Relaxed structures: Fd-3m Si(100) on C2/c SrAl4O7(110)

6 cells of Si(100) on 2 of SrAl4O7(110), with [03-1] along [1-12]; the film is strained by +0.3% and −4.0% in the plane and +1.6% along its normal. The learned potential PET-MAD placed the film on the substrate, for up to three pairs of terminations. DFT then relaxed up to 6 Å on each side of the interface, with the rest of the substrate held and the rest of the film rigid, and the same atoms of each slab alone.

The interface (Al48H12O84Si102Sr12), relaxed in r2SCAN+rVV10:
258
Lattice="3.7329 7.7044 0 -7.3353 7.7044 0 0 0 60.48" pbc="T T F"
O -2.519 6.036 7.444
O -4.32 13.74 7.444
Al -1.077 5.313 7.894
Al -2.879 13.017 7.894
O -4.925 9.679 7.961
O 0.609 9.679 7.961
O -5.344 6.394 8.095
O 0.19 6.394 8.095
Sr -6.881 8.518 8.21
Sr -1.347 8.518 8.21
Al -3.736 6.119 8.708
Al 1.798 6.119 8.708
O -1.03 3.835 8.769
O -2.831 11.539 8.769
Al -2.672 3.027 9.192
Al -4.473 10.732 9.192
O -3.801 4.457 9.455
O 1.733 4.457 9.455
O -3.11 7.379 9.723
O 2.425 7.379 9.723
Al 0.189 3.785 10.122
Al -1.612 11.49 10.122
O 0.525 2.111 10.391
O -1.277 9.815 10.391
O -2.227 2.392 10.775
O -4.028 10.097 10.775
Al -3.666 8.4 10.999
Al 1.868 8.4 10.999
O -0.354 4.804 11.388
O -2.155 12.509 11.388
O -5.25 7.725 11.55
O 0.284 7.725 11.55
Al -6.433 9.019 11.892
Al -0.899 9.019 11.892
Al -5.342 6.133 12.351
Al 0.192 6.133 12.351
O -2.488 8.301 12.359
O 3.046 8.301 12.359
Sr -2.219 3.866 12.828
Sr -4.02 11.571 12.828
O -3.771 5.87 13.065
O 1.763 5.87 13.065
O -5.887 9.938 13.239
O -0.353 9.938 13.239
O -1.004 6.279 13.633
Al -2.578 7.034 13.623
Al 2.956 7.034 13.623
O -2.805 13.984 13.633
Al 0.907 2.703 14.813
O -0.667 3.458 14.804
Al -0.894 10.408 14.813
O -2.468 11.162 14.804
O -3.119 7.504 15.197
O 2.415 7.504 15.197
O -3.434 3.868 15.372
O -5.235 11.572 15.372
Sr -4.986 5.871 15.609
Sr 0.548 5.871 15.609
Al -1.86 3.62 16.085
O -6.521 9.138 16.074
O -0.987 9.138 16.074
Al -3.661 11.325 16.085
Al -2.576 8.423 16.548
Al 2.958 8.423 16.548
O -3.754 9.727 16.891
O 1.78 9.727 16.891
O -1.319 4.965 17.028
O -3.12 12.669 17.028
Al -5.343 9.051 17.42
Al 0.191 9.051 17.42
O -4.986 7.37 17.688
O 0.548 7.37 17.688
O -2.219 7.637 18.059
O 3.315 7.637 18.059
Al -1.861 5.956 18.326
Al -3.662 13.66 18.326
O -5.886 10.043 18.719
O -0.352 10.043 18.719
O -3.451 5.28 18.856
O 2.083 5.28 18.856
Al -4.628 6.585 19.199
Al 0.906 6.585 19.199
O -0.684 5.869 19.673
Al -5.345 11.387 19.662
Al 0.189 11.387 19.662
O -2.485 13.574 19.673
Sr -0.418 1.432 20.138
Sr -2.219 9.136 20.138
O -1.97 3.435 20.375
O -3.771 11.14 20.375
O -4.086 7.504 20.549
O 1.448 7.504 20.549
O 0.797 3.845 20.943
Al -0.776 4.6 20.933
O -1.004 11.549 20.943
Al -2.578 12.304 20.933
Al -4.627 7.973 22.123
Al 0.907 7.973 22.123
O -6.201 8.728 22.113
O -0.667 8.728 22.113
O -1.318 5.069 22.507
O -3.119 12.774 22.507
O -3.434 9.138 22.681
O 2.1 9.138 22.681
Sr -3.185 3.437 22.918
Sr -4.986 11.141 22.918
O 0.824 6.671 23.349
Al -0.057 1.176 23.391
O -4.712 6.715 23.408
Al -1.859 8.906 23.394
Al -0.783 6.004 23.847
Al -2.563 13.679 23.857
O -1.953 7.311 24.186
O -3.761 14.977 24.19
O 0.482 2.555 24.286
O -1.353 10.274 24.322
Al 1.979 6.602 24.711
Al -3.534 6.679 24.768
O 2.362 4.939 25.073
O -3.146 5.022 25.099
O -0.381 5.219 25.35
O -2.206 12.871 25.36
Al -0.023 3.535 25.597
Al -1.82 11.203 25.691
O 1.346 7.665 25.927
O -1.63 2.915 26.136
O -4.124 7.669 26.061
O -3.404 10.621 26.379
Al -2.759 4.231 26.596
Al -4.653 11.891 26.619
Al 2.085 8.959 26.776
O 1.102 3.421 26.989
Al -3.429 8.937 27.012
O -0.561 11.102 26.98
O 0.022 0.921 27.063
O -1.705 8.608 27.183
Sr -6.048 6.631 27.308
Sr -0.303 6.597 27.412
O -2.112 5.094 27.997
O -4.306 12.963 27.962
Al 0.782 2.078 28.142
Al -0.694 9.73 28.117
O -4.798 9.137 28.292
O 1.119 9.221 28.304
Si 1.956 5.477 29.323
Si -1.325 1.723 29.64
Si -2.433 5.38 29.658
Si -4.776 5.483 29.817
Si -4.312 9.343 29.983
Si -1.931 9.478 30.122
Si 2.38 7.346 30.808
Si -1.49 7.31 30.921
Si -5.08 11.395 30.901
Si -1.622 3.599 30.993
Si -4.988 7.401 31.144
Si -1.453 11.418 31.288
Si 0.473 7.35 32.24
Si 0.358 3.591 32.292
Si -6.953 7.494 32.377
Si -3.177 7.399 32.547
Si -3.368 11.396 32.523
Si -3.308 3.499 32.568
Si 0.379 1.702 33.733
Si 0.413 5.492 33.709
Si -3.271 5.466 33.829
Si 0.434 9.224 33.761
Si -3.25 9.397 33.79
Si -3.257 13.313 33.803
Si -1.458 1.656 35.18
Si -5.125 5.508 35.18
Si -1.436 5.508 35.18
Si 2.253 5.508 35.18
Si -5.104 9.36 35.18
Si -1.414 9.36 35.18
Si -1.447 3.582 36.528
Si -5.114 7.434 36.528
Si -1.425 7.434 36.528
Si 2.264 7.434 36.528
Si -5.093 11.286 36.528
Si -1.403 11.286 36.528
Si -3.291 3.582 37.939
Si 0.398 3.582 37.939
Si -6.959 7.434 37.939
Si -3.27 7.434 37.939
Si 0.42 7.434 37.939
Si -3.248 11.286 37.939
Si 0.387 1.656 39.286
Si -3.28 5.508 39.286
Si 0.409 5.508 39.286
Si -3.259 9.36 39.286
Si 0.431 9.36 39.286
Si -3.237 13.213 39.286
Si -1.458 1.656 40.698
Si -5.125 5.508 40.698
Si -1.436 5.508 40.698
Si 2.253 5.508 40.698
Si -5.104 9.36 40.698
Si -1.414 9.36 40.698
Si -1.447 3.582 42.045
Si -5.114 7.434 42.045
Si -1.425 7.434 42.045
Si 2.264 7.434 42.045
Si -5.093 11.286 42.045
Si -1.403 11.286 42.045
Si -3.291 3.582 43.456
Si 0.398 3.582 43.456
Si -6.959 7.434 43.456
Si -3.27 7.434 43.456
Si 0.42 7.434 43.456
Si -3.248 11.286 43.456
Si 0.387 1.656 44.804
Si -3.28 5.508 44.804
Si 0.409 5.508 44.804
Si -3.259 9.36 44.804
Si 0.431 9.36 44.804
Si -3.237 13.213 44.804
Si -1.458 1.656 46.215
Si -5.125 5.508 46.215
Si -1.436 5.508 46.215
Si 2.253 5.508 46.215
Si -5.104 9.36 46.215
Si -1.414 9.36 46.215
Si -1.444 3.583 47.558
Si -5.112 7.435 47.558
Si -1.422 7.435 47.558
Si 2.267 7.435 47.558
Si -5.09 11.287 47.558
Si -1.401 11.287 47.558
Si -3.289 3.556 48.967
Si 0.401 3.556 48.967
Si -6.956 7.409 48.967
Si -3.267 7.409 48.967
Si 0.423 7.409 48.967
Si -3.245 11.261 48.967
Si 0.391 1.628 50.309
Si -3.277 5.48 50.309
Si 0.412 5.48 50.309
Si -3.255 9.333 50.309
Si 0.434 9.333 50.309
Si -3.233 13.185 50.309
Si -1.454 1.965 51.652
Si -5.121 5.817 51.652
Si -1.432 5.817 51.652
Si 2.257 5.817 51.652
Si -5.1 9.669 51.652
Si -1.41 9.669 51.652
H -1.46 3.427 51.897
H -5.128 7.279 51.897
H -1.439 7.279 51.897
H 2.251 7.279 51.897
H -5.106 11.132 51.897
H -1.417 11.132 51.897
H -1.424 5.224 53.013
H 2.265 5.224 53.013
H -5.092 9.076 53.013
H -1.402 9.076 53.013
H 2.287 9.076 53.013
H -1.38 12.928 53.013

The strained slab of Fd-3m Si(100) alone (H12Si102), relaxed in r2SCAN+rVV10:
114
Lattice="3.7329 7.7044 0 -7.3353 7.7044 0 0 0 38.4" pbc="T T F"
Si 1.492 9.318 7.536
Si -4.289 13.287 7.527
Si -4.713 5.506 7.633
Si -1.819 9.398 7.624
Si -2.438 5.481 8.176
Si -4.091 9.422 8.177
Si 2.272 7.45 8.803
Si -1.494 3.441 8.852
Si -5.033 11.463 8.854
Si -5.021 7.411 8.975
Si -1.509 7.495 8.971
Si -1.398 11.301 8.972
Si 0.404 3.6 10.24
Si 0.431 7.394 10.273
Si -6.96 7.508 10.276
Si -3.3 3.499 10.383
Si -3.227 11.401 10.385
Si -3.263 7.45 10.5
Si 0.397 1.705 11.66
Si -3.28 5.458 11.725
Si 0.409 5.494 11.659
Si 0.443 9.284 11.703
Si -3.249 9.442 11.725
Si -3.239 13.321 11.703
Si -1.452 1.672 13.105
Si -5.12 5.525 13.105
Si -1.43 5.525 13.105
Si 2.259 5.525 13.105
Si -5.098 9.377 13.105
Si -1.409 9.377 13.105
Si -1.441 3.598 14.453
Si -5.109 7.451 14.453
Si -1.419 7.451 14.453
Si 2.27 7.451 14.453
Si -5.087 11.303 14.453
Si -1.398 11.303 14.453
Si -3.286 3.599 15.864
Si 0.403 3.598 15.864
Si -6.954 7.451 15.864
Si -3.264 7.451 15.864
Si 0.425 7.451 15.864
Si -3.242 11.303 15.864
Si 0.393 1.672 17.211
Si -3.275 5.525 17.211
Si 0.414 5.525 17.211
Si -3.253 9.377 17.211
Si 0.436 9.377 17.211
Si -3.231 13.229 17.211
Si -1.452 1.672 18.623
Si -5.12 5.525 18.623
Si -1.43 5.525 18.623
Si 2.259 5.525 18.623
Si -5.098 9.377 18.623
Si -1.409 9.377 18.623
Si -1.441 3.598 19.97
Si -5.109 7.451 19.97
Si -1.419 7.451 19.97
Si 2.27 7.451 19.97
Si -5.087 11.303 19.97
Si -1.398 11.303 19.97
Si -3.286 3.599 21.381
Si 0.403 3.598 21.381
Si -6.954 7.451 21.381
Si -3.264 7.451 21.381
Si 0.425 7.451 21.381
Si -3.242 11.303 21.381
Si 0.393 1.672 22.729
Si -3.275 5.525 22.729
Si 0.414 5.525 22.729
Si -3.253 9.377 22.729
Si 0.436 9.377 22.729
Si -3.231 13.229 22.729
Si -1.452 1.672 24.14
Si -5.12 5.525 24.14
Si -1.43 5.525 24.14
Si 2.259 5.525 24.14
Si -5.098 9.377 24.14
Si -1.409 9.377 24.14
Si -1.439 3.599 25.483
Si -5.106 7.452 25.483
Si -1.417 7.452 25.483
Si 2.272 7.452 25.483
Si -5.085 11.304 25.483
Si -1.395 11.304 25.483
Si -3.283 3.573 26.892
Si 0.406 3.573 26.892
Si -6.951 7.425 26.892
Si -3.261 7.425 26.892
Si 0.428 7.425 26.892
Si -3.24 11.277 26.892
Si 0.396 1.645 28.234
Si -3.272 5.497 28.234
Si 0.418 5.497 28.234
Si -3.25 9.349 28.234
Si 0.44 9.349 28.234
Si -3.228 13.201 28.234
Si -1.448 1.981 29.577
Si -5.116 5.834 29.577
Si -1.426 5.834 29.577
Si 2.263 5.834 29.577
Si -5.094 9.686 29.577
Si -1.405 9.686 29.577
H -1.455 3.444 29.822
H -5.122 7.296 29.822
H -1.433 7.296 29.822
H 2.256 7.296 29.822
H -5.101 11.148 29.822
H -1.411 11.148 29.822
H -1.418 5.24 30.938
H 2.271 5.24 30.938
H -5.086 9.093 30.938
H -1.397 9.093 30.938
H 2.293 9.093 30.938
H -1.375 12.945 30.938
